Relaxed structures from a DFT study of the aqueous equilibrium [Co(C2H4NO2)(H2O)4]⁺ ⇌ [Co(C2H4NO2)(OH)(H2O)3] + H⁺; ligand, in any protonation state: glycinate

They can include metastable forms and fragments. Learned potentials proposed many of the starting structures.

A dissolved species (2 C, 1 Co, 12 H, 1 N and 6 O atoms, charge +1, quartet), relaxed in B3LYP-D4 in a continuum of water:
22
pbc="F F F"
Co -0.145 -0.095 0.53
N 0.247 -0.857 -1.417
C 0.326 0.279 -2.349
C -0.475 1.488 -1.852
O -0.806 1.495 -0.615
O -0.732 2.405 -2.654
H -0.53 -1.471 -1.672
H 1.092 -1.428 -1.477
H 1.375 0.61 -2.421
H -0.005 0.018 -3.365
O 0.461 -1.831 1.61
O -2.156 -0.857 0.592
O -0.561 0.835 2.428
O 1.859 0.707 0.668
H 1.399 -2.07 1.537
H 0.268 -1.824 2.562
H -2.562 -0.901 1.473
H -2.778 -0.348 0.047
H -1.289 1.478 2.412
H 0.19 1.311 2.819
H 2.452 0.263 1.296
H 2.369 0.794 -0.153

A dissolved species (2 C, 1 Co, 10 H, 1 N and 5 O atoms, charge +1, quartet), relaxed in B3LYP-D4 in a continuum of water:
19
pbc="F F F"
Co -0.554 -0.301 0.284
N 0.874 0.351 -1.182
C 2.183 0.449 -0.517
C 2.257 -0.465 0.706
O 1.133 -0.894 1.17
O 3.358 -0.723 1.214
H 0.908 -0.35 -1.926
H 0.634 1.235 -1.635
H 3.022 0.223 -1.192
H 2.323 1.476 -0.147
O -1.608 -1.277 -1.217
O -1.799 -1.129 1.749
O -1.163 1.662 0.564
H -1.664 -0.886 -2.105
H -2.497 -1.61 -1.01
H -2.739 -0.882 1.722
H -1.519 -0.983 2.668
H -2.003 1.811 1.029
H -1.146 2.292 -0.176

A dissolved species (2 C, 1 Co, 14 H, 1 N and 7 O atoms, charge +1, quartet), relaxed in B3LYP-D4 in a continuum of water:
25
pbc="F F F"
Co 1.1 -0.039 0.055
N -2.573 -0.669 -0.307
C -2.733 0.773 -0.082
C -1.395 1.505 -0.132
O -0.468 0.975 -0.838
O -1.253 2.56 0.525
H -3.443 -1.153 -0.078
H -2.388 -0.859 -1.295
H -3.175 0.936 0.911
H -3.402 1.255 -0.82
O 2.523 1.237 -0.904
O 2.688 -1.092 0.992
O 1.039 1.366 1.673
O 1.359 -1.36 -1.619
O -0.322 -1.295 0.996
H 2.133 2.055 -1.252
H 2.998 0.839 -1.651
H 2.465 -1.551 1.818
H 3.134 -1.755 0.439
H 0.782 0.989 2.529
H 0.338 2.02 1.456
H 1.045 -2.266 -1.462
H 0.899 -1.067 -2.422
H -0.122 -2.241 0.941
H -1.229 -1.164 0.528

A dissolved species (2 C, 1 Co, 12 H, 1 N and 6 O atoms, charge +1, quartet), relaxed in B3LYP-D4 in a continuum of water:
22
pbc="F F F"
Co 0 -0.057 -0.565
N -0.73 0.032 1.432
C 0.409 0.302 2.326
C 1.545 1.032 1.604
O 1.529 1.008 0.324
O 2.434 1.577 2.285
H -1.223 -0.813 1.725
H -1.412 0.793 1.49
H 0.119 0.875 3.219
H 0.826 -0.657 2.671
O -1.629 -1.109 -1.48
O 0.78 -2.023 -0.105
O 1.022 -0.136 -2.446
O -0.87 1.813 -1.202
H -1.64 1.749 -1.789
H -2.109 -1.714 -0.892
H 1.401 -2.058 0.64
H 0.637 -0.733 -3.109
H -1.136 2.42 -0.492
H 1.236 -2.462 -0.84
H -2.312 -0.559 -1.898
H 1.123 0.718 -2.896

A dissolved species (2 C, 1 Co, 14 H, 1 N and 7 O atoms, charge +1, quartet), relaxed in B3LYP-D4 in a continuum of water:
25
pbc="F F F"
Co -0.34 -0.762 0.026
N 0.424 0.957 1.057
C 0.347 2.334 0.531
C 1.139 2.603 -0.757
O 1.416 1.631 -1.534
O 1.424 3.797 -0.993
H -0.068 0.944 1.954
H 1.398 0.744 1.29
H -0.707 2.562 0.303
H 0.68 3.061 1.287
O -0.964 0.293 -1.713
O -2.285 -0.682 0.885
O -1.024 -2.543 -0.957
O 1.593 -0.941 -0.925
O 0.266 -1.897 1.742
H -0.184 0.839 -1.969
H -1.183 -0.259 -2.48
H -2.375 -0.164 1.701
H -2.987 -0.362 0.296
H -1.326 -3.263 -0.38
H -0.381 -2.948 -1.561
H 1.72 0.021 -1.156
H 2.303 -1.161 -0.302
H 1.224 -2.015 1.85
H -0.112 -2.789 1.805

A dissolved species (2 C, 1 Co, 14 H, 1 N and 7 O atoms, charge +1, quartet), relaxed in B3LYP-D4 in a continuum of water:
25
pbc="F F F"
Co -0.339 -0.788 -0.003
N 0.469 0.909 1.035
C 0.43 2.291 0.513
C 1.237 2.544 -0.769
O 1.565 3.729 -0.992
O 1.481 1.569 -1.555
H -0.024 0.908 1.932
H 1.436 0.67 1.269
H -0.616 2.546 0.28
H 0.777 3.006 1.274
O -0.93 0.304 -1.732
O -2.275 -0.657 0.875
O -1.104 -2.524 -1.008
O 1.584 -1.014 -0.959
O 0.266 -2.045 1.62
H -0.132 0.828 -1.98
H -1.163 -0.234 -2.504
H -2.367 -0.057 1.633
H -2.991 -0.416 0.265
H -1.386 -3.255 -0.434
H -0.489 -2.921 -1.645
H 1.741 -0.056 -1.188
H 2.292 -1.258 -0.342
H -0.447 -2.333 2.213
H 0.984 -1.746 2.2

A dissolved species (2 C, 1 Co, 12 H, 1 N and 6 O atoms, charge +1, quartet), relaxed in B3LYP-D4 in a continuum of water:
22
pbc="F F F"
Co 0.062 -0.442 0.357
N 0.539 1.331 -0.719
C -0.593 1.648 -1.606
C -1.914 1.08 -1.078
O -1.835 0.158 -0.192
O -2.982 1.509 -1.552
H 0.679 2.085 -0.043
H 1.406 1.263 -1.255
H -0.421 1.175 -2.586
H -0.706 2.729 -1.779
O 2.033 -0.994 0.984
O -0.253 0.536 2.26
O -0.66 -2.247 1.254
O 0.484 -1.556 -1.449
H 0.388 -2.519 -1.366
H 2.758 -0.627 0.453
H -1.182 -2.116 2.063
H 0.5 0.527 2.873
H 2.263 -0.796 1.906
H 0.018 -2.901 1.489
H -0.526 1.466 2.204
H -0.058 -1.311 -2.217

A dissolved species (2 C, 1 Co, 14 H, 1 N and 7 O atoms, charge +1, quartet), relaxed in B3LYP-D4 in a continuum of water:
25
pbc="F F F"
Co -0.114 -0.268 0.779
N 1.332 0.128 -0.751
C 1.19 1.146 -1.811
C 0.055 0.895 -2.814
O 0.174 1.429 -3.937
O -0.959 0.215 -2.443
H 1.548 -0.774 -1.185
H 2.17 0.364 -0.211
H 2.125 1.253 -2.38
H 0.983 2.118 -1.336
O -1.472 -0.769 2.37
O -1.054 -1.659 -0.559
O 1.15 -1.799 1.559
O 0.745 1.148 2.11
O -1.484 1.204 0.041
H -2.049 -1.526 2.174
H -2.071 -0.056 2.645
H -1.01 -1.127 -1.4
H -0.553 -2.474 -0.719
H 1.25 -2.587 0.999
H 0.899 -2.134 2.435
H 0.587 2.081 1.89
H 0.503 1.056 3.045
H -2.377 1.148 0.415
H -1.568 0.984 -0.917

A dissolved species (2 C, 1 Co, 10 H, 1 N and 5 O atoms, charge +1, quartet), relaxed in B3LYP-D4 in a continuum of water:
19
pbc="F F F"
Co 0.189 -0.437 -0.502
N -0.505 1.329 0.502
C 0.116 1.358 1.834
C 1.425 0.568 1.858
O 1.61 -0.263 0.89
O 2.218 0.723 2.797
H -1.522 1.393 0.578
H -0.209 2.142 -0.044
H -0.556 0.868 2.556
H 0.302 2.38 2.197
O 0.076 0.577 -2.311
O -1.562 -1.413 0.028
O 1.089 -2.072 -1.45
H -0.64 1.212 -2.477
H 0.182 0.064 -3.129
H -2.386 -0.912 0.142
H -1.798 -2.223 -0.454
H 1.394 -2.785 -0.866
H 0.578 -2.51 -2.151

A dissolved species (2 C, 1 Co, 14 H, 1 N and 7 O atoms, charge +1, quartet), relaxed in B3LYP-D4 in a continuum of water:
25
pbc="F F F"
Co 1.329 -0.366 -0.991
N -3.264 0.441 2.058
C -1.785 0.567 2.027
C -1.206 0.07 0.706
O -1.996 -0.346 -0.173
O 0.053 0.127 0.623
H -3.707 0.975 1.298
H -3.564 -0.538 1.952
H -1.524 1.624 2.174
H -1.37 -0.016 2.86
O 2.687 -0.699 -2.345
O 1.464 -2.365 -0.085
O 2.895 0.233 0.458
O -0.387 -1.035 -2.166
O 0.898 1.679 -1.727
H -3.646 0.79 2.948
H 2.411 -0.396 -3.222
H 1.865 -3.013 -0.686
H 2.034 -2.369 0.701
H 3.687 0.592 0.027
H 2.603 0.93 1.068
H -0.523 -0.471 -2.942
H -1.127 -0.808 -1.536
H 1.698 2.168 -1.979
H 0.474 2.227 -1.047

A dissolved species with 12 outer waters (2 C, 1 Co, 36 H, 1 N and 18 O atoms, charge +1, quartet), relaxed in B3LYP-D4 in a continuum of water:
58
pbc="F F F"
Co 0.088 -0.056 -0.017
N 0.448 -1.141 -1.818
C 0.809 -0.191 -2.878
C 0.257 1.207 -2.615
O -0.275 1.416 -1.474
O 0.375 2.077 -3.505
H -0.411 -1.635 -2.069
H 1.169 -1.861 -1.724
H 1.903 -0.092 -2.926
H 0.47 -0.519 -3.874
O 0.5 -1.529 1.475
O -2.007 -0.476 0.16
O -0.133 1.475 1.528
O 2.24 0.397 -0.097
H 1.456 -1.785 1.427
H 0.325 -1.154 2.37
H -2.269 -0.867 1.038
H -2.593 0.316 0.04
H -0.729 2.169 1.155
H 0.736 1.939 1.624
H 2.742 -0.359 0.272
H 2.455 1.189 0.443
O 1.037 4.83 -0.011
H 1.27 5.742 0.216
H 1.045 4.786 -1.004
O -1.038 -3.793 1.803
H -0.671 -4.354 2.503
H -0.4 -3.046 1.702
O -1.379 3.385 -0.026
H -0.708 4.086 0.111
H -0.977 2.803 -0.719
O -2.676 -1.599 2.543
H -2.264 -2.476 2.387
H -2.017 -1.125 3.094
O 2.246 2.776 1.319
H 2.802 3.102 2.041
H 1.909 3.576 0.839
O -0.526 -0.193 3.631
H -0.174 0.071 4.494
H -0.449 0.592 3.039
O -0.605 -4.432 -0.873
H -0.765 -4.358 0.094
H -1.214 -3.758 -1.253
O -3.593 1.71 -0.117
H -4.241 1.769 0.601
H -2.975 2.457 0.031
O 3.017 -2.136 0.781
H 3.701 -2.559 1.32
H 2.748 -2.797 0.091
O 0.923 4.622 -2.713
H 0.221 5.202 -3.045
H 0.651 3.708 -2.987
O 2.01 -3.726 -1.161
H 2.489 -4.472 -1.552
H 1.067 -4.028 -1.061
O -2.363 -2.437 -1.747
H -2.372 -1.737 -1.05
H -3.286 -2.711 -1.857

A dissolved species (2 C, 1 Co, 11 H, 1 N and 6 O atoms, quartet), relaxed in B3LYP-D4 in a continuum of water:
21
pbc="F F F"
Co 0.38 0.278 0.6
N -0.05 -1.726 -0.07
C -0.85 -1.655 -1.301
C -1.659 -0.355 -1.388
O -1.32 0.593 -0.604
O -2.576 -0.283 -2.232
H 0.795 -2.279 -0.223
H -0.574 -2.202 0.667
H -0.174 -1.66 -2.17
H -1.534 -2.51 -1.416
O 1.699 0.459 -1.214
O 1.888 0.022 1.819
O -1.046 0.25 2.31
O 0.426 2.491 0.857
H 2.388 1.133 -1.106
H 1.206 0.734 -2.003
H 2.581 -0.529 1.428
H -0.738 0.777 3.064
H -1.903 0.636 2.07
H -0.218 2.934 0.282
H 1.28 2.891 0.629

A dissolved species (2 C, 1 Co, 9 H, 1 N and 5 O atoms, quartet), relaxed in B3LYP-D4 in a continuum of water:
18
pbc="F F F"
Co 0.156 -0.738 0.211
N -0.503 0.36 -1.487
C -0.239 1.785 -1.22
C 0.868 1.992 -0.18
O 1.387 3.117 -0.079
O 1.172 0.99 0.565
H 0.05 0.042 -2.287
H -1.481 0.217 -1.744
H 0.017 2.346 -2.132
H -1.146 2.243 -0.797
O 0.951 -1.404 2.221
O 0.745 -2.452 -0.441
O -1.658 -0.752 1.257
H 1.61 -0.774 2.556
H -2.458 -1.009 0.771
H 0.757 -2.469 -1.409
H -1.668 -1.26 2.084
H 1.439 -2.236 2.113

A dissolved species (2 C, 1 Co, 7 H, 1 N and 4 O atoms, quartet), relaxed in B3LYP-D4 in a continuum of water:
15
pbc="F F F"
Co 0.179 -1.118 0.115
N 0.231 0.847 0.798
C 0.4 1.704 -0.394
C -0.084 1.023 -1.679
O -0.244 -0.255 -1.644
O -0.265 1.716 -2.692
H -0.657 1.056 1.263
H 0.962 1.037 1.487
H -0.11 2.672 -0.285
H 1.473 1.909 -0.536
O -1.585 -2.076 0.66
O 1.448 -2.446 0.525
H 2.371 -2.177 0.416
H -1.711 -2.232 1.611
H -2.408 -1.659 0.354

A dissolved species (2 C, 1 Co, 13 H, 1 N and 7 O atoms, quartet), relaxed in B3LYP-D4 in a continuum of water:
24
pbc="F F F"
Co -0.344 -0.765 -0.077
N 1.227 0.516 -0.825
C 0.897 1.941 -1.005
C 0.499 2.588 0.328
O 1.194 2.291 1.344
O -0.503 3.35 0.337
H 2.041 0.431 -0.211
H 1.518 0.124 -1.723
H 0.069 2.028 -1.72
H 1.755 2.51 -1.406
O 0.312 -0.208 1.962
O -1.097 -1.319 -1.793
O 1.222 -2.366 -0.024
O -1.655 -2.14 1.052
O -1.959 0.73 0.241
H 1.024 -0.787 2.273
H 0.724 0.689 1.885
H -0.416 -1.606 -2.418
H 1.086 -2.996 -0.75
H 1.178 -2.909 0.78
H -2.102 -2.764 0.458
H -2.371 -1.676 1.515
H -1.702 1.673 0.266
H -2.595 0.665 -0.489

A dissolved species (2 C, 1 Co, 11 H, 1 N and 6 O atoms, quartet), relaxed in B3LYP-D4 in a continuum of water:
21
pbc="F F F"
Co 0.389 0.282 0.605
N -0.037 -1.722 -0.07
C -0.848 -1.652 -1.294
C -1.662 -0.355 -1.372
O -1.322 0.593 -0.588
O -2.584 -0.284 -2.211
H 0.81 -2.268 -0.233
H -0.551 -2.204 0.67
H -0.18 -1.653 -2.169
H -1.529 -2.51 -1.404
O 1.711 0.463 -1.204
O 1.892 0.016 1.83
O -1.042 0.264 2.31
O 0.446 2.493 0.86
H 2.293 1.239 -1.173
H 1.206 0.564 -2.026
H 2.582 -0.54 1.442
H -0.743 0.8 3.062
H -1.898 0.644 2.058
H -0.223 2.937 0.315
H 1.289 2.893 0.594

A dissolved species with 12 outer waters (2 C, 1 Co, 35 H, 1 N and 18 O atoms, quartet), relaxed in B3LYP-D4 in a continuum of water:
57
pbc="F F F"
Co 0.025 -0.696 -0.503
N -0.515 -2.704 -1.092
C -1.664 -2.678 -2.011
C -2.441 -1.365 -1.928
O -1.821 -0.357 -1.457
O -3.618 -1.324 -2.349
H 0.258 -3.23 -1.503
H -0.764 -3.185 -0.226
H -1.301 -2.747 -3.049
H -2.356 -3.518 -1.851
O 1.042 -0.276 -2.359
O 1.723 -0.985 0.55
O -1.184 -1.1 1.315
O -0.005 1.482 -0.03
H 1.879 0.249 -2.32
H 0.5 0.148 -3.067
H 1.856 -1.931 0.747
H -0.646 -0.799 2.081
H -2.039 -0.603 1.356
H -0.397 1.961 -0.791
H 0.844 1.934 0.204
O -0.484 0.988 -4.283
H 0.053 1.572 -4.84
H -0.955 1.586 -3.657
O -4.853 0.685 -0.93
H -4.645 1.54 -1.335
H -4.425 0.015 -1.52
O 3.768 0.48 0.327
H 2.982 -0.192 0.439
H 4.522 0.141 0.829
O 3.391 1.142 -2.258
H 3.69 0.893 -1.347
H 4.043 0.749 -2.857
O 1.441 -2.84 4.031
H 1.282 -1.893 3.788
H 2.234 -2.83 4.588
O 0.892 -0.407 2.991
H 1.29 -0.535 2.074
H 0.951 0.554 3.194
O 2.276 2.617 0.918
H 2.951 1.906 0.75
H 2.635 3.431 0.534
O 0.908 2.364 3.342
H 1.453 2.547 2.544
H -0.012 2.472 3.021
O -1.615 2.405 1.993
H -1.069 2.085 1.232
H -1.874 3.308 1.757
O -1.705 2.197 -2.141
H -2 1.286 -1.881
H -2.485 2.766 -2.081
O -3.492 0.382 1.504
H -2.978 1.201 1.68
H -3.945 0.53 0.642
O 1.876 -3.753 1.445
H 1.774 -3.499 2.393
H 2.748 -4.172 1.393
